Relaxed structures: Pnma HfSi(110) on R3c BiAlO3(11-20)

1 cell of HfSi(110) on 1 of BiAlO3(11-20), with [001] along [1-10-1]; the film is strained by +3.3% and −2.9% in the plane and +0.1% along its normal. The learned potential PET-MAD placed the film on the substrate, for up to three pairs of terminations. DFT then relaxed up to 6 Å on each side of the interface, with the rest of the substrate held and the rest of the film rigid, and the same atoms of each slab alone.

The interface (14 Al, 14 Bi, 14 Hf, 42 O and 14 Si atoms), relaxed in r2SCAN+rVV10:
98
Lattice="5.3878 0 0 0.0728 7.5934 0 0 0 44.8" pbc="T T F"
O 4.176 2.322 7.259
O 4.414 5.783 7.423
Bi 5.238 3.905 8.156
Bi 5.234 0.099 8.334
O 3.051 0.223 8.322
Al 3.12 2.039 8.722
Al 3.126 5.962 8.761
O 3.176 4.07 8.867
O 4.565 1.868 9.8
O 1.669 6.189 9.779
O 1.837 2.037 9.976
O 4.433 6.305 9.986
O 0.485 4.061 10.988
Al 0.309 2.127 11.197
Al 0.368 5.93 11.202
Bi 2.72 0.138 11.29
Bi 2.724 3.9 11.286
O 0.496 0.266 11.534
O 1.932 5.84 12.409
O 4.388 2.368 12.52
O 1.702 2.361 12.606
O 4.619 5.865 12.716
O 3.153 0.262 13.691
Bi 0.063 0.044 13.905
Al 3.023 2.116 13.905
Bi 0.099 3.841 13.905
Al 3.06 5.913 13.905
O 3.189 4.058 14.118
O 4.582 2.068 15.093
O 1.712 6.168 15.178
O 4.406 6.168 15.307
O 1.888 2.068 15.392
O 0.495 4.058 16.366
Bi 2.757 0.044 16.58
Al 0.329 2.116 16.58
Bi 2.793 3.841 16.58
Al 0.366 5.913 16.58
O 0.459 0.262 16.794
O 1.925 5.865 17.769
O 4.37 2.372 17.853
O 1.676 2.372 17.983
O 4.619 5.865 18.067
O 3.153 0.262 19.042
Bi 0.063 0.044 19.256
Al 3.023 2.116 19.256
Bi 0.099 3.841 19.256
Al 3.06 5.913 19.256
O 3.189 4.058 19.47
O 4.559 2.092 20.471
O 1.725 6.101 20.527
O 4.42 6.147 20.637
O 1.871 2.099 20.721
Bi 2.772 3.931 21.835
O 0.499 4.056 21.763
Bi 2.685 0.115 21.921
O 0.477 0.265 22.034
Al 0.312 2.076 21.955
Al 0.337 5.992 21.953
O 1.884 5.819 23.115
O 1.708 2.384 23.307
O 4.432 2.417 23.337
O 4.602 5.712 23.386
O 3.033 0.225 24.268
Bi 0.297 3.989 24.336
Al 3.176 6.029 24.398
Al 3.059 1.994 24.473
O 2.967 4.151 24.807
Bi 0.472 0.545 25.958
O 3.129 2.132 26.285
O 3.472 6.032 26.275
Hf 2.885 4.069 26.855
Si 0.178 3.495 27.386
Si 2.58 6.934 27.466
Hf 5.328 6.174 28.023
Hf 3.905 1.481 28.361
Si 1.238 0.832 28.916
Si 4.044 4 29.262
Hf 1.376 3.306 29.771
Hf 2.706 6.198 30.089
Si 0.075 5.46 30.606
Si 2.712 1.124 30.883
Hf 5.365 0.398 31.301
Hf 4.039 3.285 31.824
Si 1.268 2.523 32.284
Si 3.999 5.856 32.544
Hf 1.377 5.107 32.94
Hf 2.647 0.378 33.504
Si 5.449 7.225 33.908
Si 2.744 2.917 34.138
Hf 5.345 2.162 34.619
Hf 4.061 5.039 35.091
Si 1.328 4.3 35.485
Si 4.048 7.529 36.008
Hf 1.384 6.826 36.204
Hf 2.647 2.14 36.667
Si 0.042 1.365 37.304
Si 2.583 4.686 37.538
Hf 5.292 3.945 37.626

The strained slab of Pnma HfSi(110) alone (14 Hf and 14 Si atoms), relaxed in r2SCAN+rVV10:
28
Lattice="5.3878 0 0 0.0728 7.5934 0 0 0 24" pbc="T T F"
Hf 3.574 3.794 6.758
Si 0.927 4.572 6.831
Si 3.389 1.227 7.067
Hf 0.812 2.015 7.703
Hf 2.171 6.676 8.176
Si 4.91 7.389 8.355
Si 2.16 4.155 8.898
Hf 4.828 4.895 9.271
Hf 3.493 2.014 9.774
Si 0.744 2.756 10.231
Si 3.496 7.077 10.488
Hf 0.758 0.214 10.898
Hf 2.16 4.931 11.431
Si 4.93 5.677 11.854
Si 2.193 2.356 12.146
Hf 4.815 3.104 12.541
Hf 3.472 0.24 13.105
Si 0.743 0.987 13.51
Si 3.448 5.295 13.739
Hf 0.847 6.05 14.221
Hf 2.131 3.173 14.692
Si 4.864 3.911 15.087
Si 2.144 0.682 15.609
Hf 4.808 1.385 15.805
Hf 3.545 6.072 16.269
Si 0.763 6.846 16.905
Si 3.609 3.526 17.14
Hf 0.9 4.267 17.228

The interface (14 Al, 14 Bi, 14 Hf, 42 O and 14 Si atoms), relaxed in r2SCAN+rVV10:
98
Lattice="5.3878 0 0 0.0728 7.5934 0 0 0 44.8" pbc="T T F"
O 2.088 2.393 7.25
O 1.519 5.845 7.431
Bi 0.89 3.89 8.039
O 3.318 0.109 8.105
Bi 0.171 0.002 8.488
Al 3.016 1.836 8.636
Al 2.897 6.042 8.686
O 2.832 4.226 8.951
O 4.528 1.928 9.63
O 4.516 6.167 9.753
O 1.822 1.906 10.004
O 1.698 6.447 9.959
O 0.555 4.067 10.947
Al 0.255 2.152 11.12
Al 0.34 5.932 11.204
Bi 2.764 3.925 11.252
Bi 2.682 0.223 11.388
O 0.401 0.295 11.555
O 1.914 5.855 12.443
O 4.4 2.397 12.496
O 1.726 2.326 12.595
O 4.619 5.865 12.722
O 3.153 0.262 13.697
Bi 0.063 0.044 13.911
Al 3.023 2.116 13.911
Bi 0.099 3.841 13.911
Al 3.06 5.913 13.911
O 3.189 4.058 14.124
O 4.582 2.068 15.099
O 1.712 6.168 15.184
O 4.406 6.168 15.313
O 1.888 2.068 15.398
O 0.495 4.058 16.372
Bi 2.757 0.044 16.586
Al 0.329 2.116 16.586
Bi 2.793 3.841 16.586
Al 0.366 5.913 16.586
O 0.459 0.262 16.8
O 1.925 5.865 17.775
O 4.37 2.372 17.859
O 1.676 2.372 17.989
O 4.619 5.865 18.073
O 3.153 0.262 19.048
Bi 0.063 0.044 19.262
Al 3.023 2.116 19.262
Bi 0.099 3.841 19.262
Al 3.06 5.913 19.262
O 3.189 4.058 19.476
O 4.589 2.043 20.436
O 1.802 6.061 20.64
O 4.468 6.167 20.606
O 1.892 2.082 20.747
O 0.425 4.055 21.727
Bi 2.707 0.191 21.908
Bi 2.715 4.013 21.859
Al 0.284 2.069 21.966
Al 0.297 6 21.989
O 0.514 0.246 22.063
O 4.366 2.333 23.258
O 1.63 2.457 23.297
O 1.706 5.659 23.308
O 4.423 5.743 23.338
O 2.85 0.262 24.255
Bi 0.161 4.048 24.317
Al 2.967 2.047 24.406
Al 3.032 6.072 24.489
O 3.238 3.979 24.839
Bi 0.202 7.575 25.973
O 2.604 2.091 26.257
O 2.917 5.979 26.309
Hf 3.157 4.048 26.895
Si 0.472 4.614 27.41
Si 3.453 1.186 27.478
Hf 0.693 1.949 28.047
Hf 2.117 6.638 28.365
Si 4.784 7.286 28.932
Si 1.975 4.124 29.29
Hf 4.647 4.816 29.794
Hf 3.314 1.923 30.107
Si 0.56 2.66 30.63
Si 3.307 6.995 30.901
Hf 0.58 0.128 31.323
Hf 1.981 4.834 31.849
Si 4.753 5.596 32.305
Si 2.023 2.263 32.567
Hf 4.645 3.011 32.963
Hf 3.302 0.147 33.526
Si 0.573 0.893 33.931
Si 3.278 5.202 34.16
Hf 0.677 5.956 34.642
Hf 1.961 3.079 35.114
Si 4.694 3.818 35.508
Si 1.974 0.589 36.031
Hf 4.638 1.292 36.226
Hf 3.375 5.979 36.69
Si 0.592 6.753 37.326
Si 3.439 3.433 37.561
Hf 0.73 4.173 37.649

The interface (14 Al, 14 Bi, 14 Hf, 42 O and 14 Si atoms), relaxed in r2SCAN+rVV10:
98
Lattice="5.3878 0 0 0.0728 7.5934 0 0 0 44.8" pbc="T T F"
O 4.513 5.861 7.101
O 1.227 2.212 7.256
Bi 5.332 0.047 8.002
O 3.182 0.384 7.973
Bi 0.197 3.829 8.22
Al 2.711 2.104 8.295
O 3.005 3.985 8.316
Al 3.206 5.832 8.341
O 4.566 2.132 9.335
O 1.723 6.189 9.381
O 4.385 6.183 9.699
O 1.884 2.035 9.882
O 0.515 4.073 10.648
Bi 2.764 0.033 10.895
Al 0.294 2.102 10.886
Al 0.363 5.932 10.897
Bi 2.787 3.825 10.966
O 0.445 0.254 11.144
O 1.926 5.852 12.075
O 4.35 2.374 12.164
O 1.647 2.416 12.362
O 4.619 5.865 12.401
O 3.153 0.262 13.376
Bi 0.063 0.044 13.59
Al 3.023 2.116 13.59
Bi 0.099 3.841 13.59
Al 3.06 5.913 13.59
O 3.189 4.058 13.803
O 4.582 2.068 14.778
O 1.712 6.168 14.863
O 4.406 6.168 14.992
O 1.888 2.068 15.077
O 0.495 4.058 16.051
Bi 2.757 0.044 16.265
Al 0.329 2.116 16.265
Bi 2.793 3.841 16.265
Al 0.366 5.913 16.265
O 0.459 0.262 16.479
O 4.37 2.372 17.538
O 1.925 5.865 17.454
O 1.676 2.372 17.668
O 4.619 5.865 17.752
O 3.153 0.262 18.727
Bi 0.063 0.044 18.941
Al 3.023 2.116 18.941
Bi 0.099 3.841 18.941
Al 3.06 5.913 18.941
O 3.189 4.058 19.155
O 4.541 2.034 20.169
O 1.782 6.166 20.295
O 4.446 6.193 20.321
O 1.859 2.001 20.381
O 0.477 4.069 21.288
Bi 2.656 0.24 21.5
Bi 2.787 3.945 21.59
Al 0.279 2.103 21.653
Al 0.286 5.939 21.705
O 0.488 0.236 21.854
O 1.653 2.479 22.89
O 4.412 2.489 23
O 1.782 5.557 23.003
O 4.491 5.557 23.099
Al 3.141 6.152 24.036
O 3.032 0.281 24.061
Bi 0.529 3.817 24.198
Al 3.546 1.874 24.44
O 2.587 3.163 25.18
O 4.901 1.899 25.715
O 2.697 5.745 25.674
Bi 0.751 7.362 25.879
Hf 2.552 4.202 26.9
Si 5.251 4.918 27.363
Si 2.344 1.42 27.649
Hf 5.067 2.183 27.823
Hf 1.062 6.901 28.818
Si 3.806 7.576 28.896
Si 1.163 4.303 29.294
Hf 3.807 5.066 29.778
Hf 2.41 2.171 30.285
Si 5.07 2.891 30.625
Si 2.451 7.24 31.023
Hf 5.087 0.389 31.392
Hf 1.097 5.075 31.89
Si 3.874 5.833 32.348
Si 1.13 2.52 32.627
Hf 3.753 3.269 33.022
Hf 2.409 0.404 33.586
Si 5.068 1.151 33.991
Si 2.386 5.459 34.22
Hf 5.173 6.214 34.702
Hf 1.068 3.337 35.173
Si 3.802 4.075 35.567
Si 1.082 0.846 36.09
Hf 3.745 1.549 36.286
Hf 2.483 6.236 36.75
Si 5.088 7.011 37.386
Si 2.546 3.69 37.621
Hf 5.225 4.431 37.708
